Relaxed structures: GeBiSbSe4

The Sb and Bi atoms of GeBiSbSe4 were arranged in different patterns on the sites that they share. All patterns used one cell of 14 atoms with 4 of these sites, and the atoms and the lattice relaxed.

GeBiSbSe4 (Pm), Pm order with 67% unlike pairs, relaxed in r2SCAN+rVV10 (VASP):
{"group": "Pm", "cell": {"a": 6.984, "b": 4.03, "c": 13.469, "beta": 99.97}, "sites": [["Bi", "1b", 0.4986, 0.5, 0.9989], ["Bi", "1b", 0.9319, 0.5, 0.2911], ["Ge", "1a", 0.5734, 0, 0.7138], ["Ge", "1b", 0.0682, 0.5, 0.7107], ["Sb", "1a", 0.0009, 0, 0.0003], ["Sb", "1a", 0.4283, 0, 0.2915], ["Se", "1a", 0.1484, 0, 0.4106], ["Se", "1a", 0.2837, 0, 0.8769], ["Se", "1a", 0.7164, 0, 0.1424], ["Se", "1a", 0.8704, 0, 0.616], ["Se", "1b", 0.2124, 0.5, 0.142], ["Se", "1b", 0.3751, 0.5, 0.6207], ["Se", "1b", 0.6256, 0.5, 0.4081], ["Se", "1b", 0.801, 0.5, 0.8796]]}

GeBiSbSe4 (Pm), Pm order with 67% unlike pairs, relaxed in rev-vdW-DF2 (VASP):
{"group": "Pm", "cell": {"a": 7.038, "b": 4.063, "c": 13.262, "beta": 100.21}, "sites": [["Bi", "1b", 0.4983, 0.5, 0.998], ["Bi", "1b", 0.9334, 0.5, 0.2958], ["Ge", "1a", 0.5728, 0, 0.7119], ["Ge", "1b", 0.0675, 0.5, 0.7086], ["Sb", "1a", 0.0005, 0, 0.0003], ["Sb", "1a", 0.4301, 0, 0.2954], ["Se", "1a", 0.1502, 0, 0.418], ["Se", "1a", 0.2824, 0, 0.8725], ["Se", "1a", 0.7165, 0, 0.1432], ["Se", "1a", 0.8685, 0, 0.6101], ["Se", "1b", 0.2127, 0.5, 0.1428], ["Se", "1b", 0.3732, 0.5, 0.6151], ["Se", "1b", 0.6289, 0.5, 0.4153], ["Se", "1b", 0.7994, 0.5, 0.8755]]}

GeBiSbSe4 (Pm), Pm order with 56% unlike pairs, relaxed in r2SCAN+rVV10 (VASP):
{"group": "Pm", "cell": {"a": 6.978, "b": 4.029, "c": 13.526, "beta": 100.12}, "sites": [["Bi", "1a", 0.4268, 0, 0.2819], ["Bi", "1b", 0.4997, 0.5, 0.0072], ["Ge", "1a", 0.5674, 0, 0.7099], ["Ge", "1b", 0.0667, 0.5, 0.7108], ["Sb", "1a", 0.9983, 0, 0.9873], ["Sb", "1b", 0.9282, 0.5, 0.2986], ["Se", "1a", 0.128, 0, 0.4098], ["Se", "1a", 0.285, 0, 0.8771], ["Se", "1a", 0.717, 0, 0.1441], ["Se", "1a", 0.8662, 0, 0.6178], ["Se", "1b", 0.2068, 0.5, 0.1375], ["Se", "1b", 0.3711, 0.5, 0.616], ["Se", "1b", 0.6414, 0.5, 0.4068], ["Se", "1b", 0.7946, 0.5, 0.8745]]}

GeBiSbSe4 (Pm), Pm order with 56% unlike pairs, relaxed in rev-vdW-DF2 (VASP):
{"group": "Pm", "cell": {"a": 7.031, "b": 4.064, "c": 13.288, "beta": 100.29}, "sites": [["Bi", "1a", 0.4288, 0, 0.2886], ["Bi", "1b", 0.4986, 0.5, 0.0038], ["Ge", "1a", 0.5665, 0, 0.7079], ["Ge", "1b", 0.0668, 0.5, 0.7091], ["Sb", "1a", 0.9977, 0, 0.9906], ["Sb", "1b", 0.9295, 0.5, 0.2997], ["Se", "1a", 0.1307, 0, 0.4159], ["Se", "1a", 0.2834, 0, 0.8724], ["Se", "1a", 0.7185, 0, 0.144], ["Se", "1a", 0.8654, 0, 0.6122], ["Se", "1b", 0.2056, 0.5, 0.139], ["Se", "1b", 0.3689, 0.5, 0.6099], ["Se", "1b", 0.6433, 0.5, 0.4147], ["Se", "1b", 0.7934, 0.5, 0.8716]]}

GeBiSbSe4 (Cm), relaxed in r2SCAN+rVV10 (VASP):
{"group": "Cm", "cell": {"a": 6.975, "b": 4.028, "c": 13.501, "beta": 99.94}, "sites": [["Bi", "2a", 0.4274, 0, 0.2878], ["Ge", "2a", 0.0689, 0.5, 0.7135], ["Sb", "2a", 0.4965, 0.5, 0.9963], ["Se", "2a", 0.1346, 0, 0.409], ["Se", "2a", 0.2098, 0.5, 0.1351], ["Se", "2a", 0.2905, 0, 0.8784], ["Se", "2a", 0.3709, 0.5, 0.6196]]}

GeBiSbSe4 (Cm), relaxed in rev-vdW-DF2 (VASP):
{"group": "Cm", "cell": {"a": 7.029, "b": 4.061, "c": 13.292, "beta": 100.2}, "sites": [["Bi", "2a", 0.4292, 0, 0.2924], ["Ge", "2a", 0.0679, 0.5, 0.711], ["Sb", "2a", 0.4963, 0.5, 0.9959], ["Se", "2a", 0.1373, 0, 0.4165], ["Se", "2a", 0.2102, 0.5, 0.1362], ["Se", "2a", 0.289, 0, 0.8742], ["Se", "2a", 0.3687, 0.5, 0.6134]]}
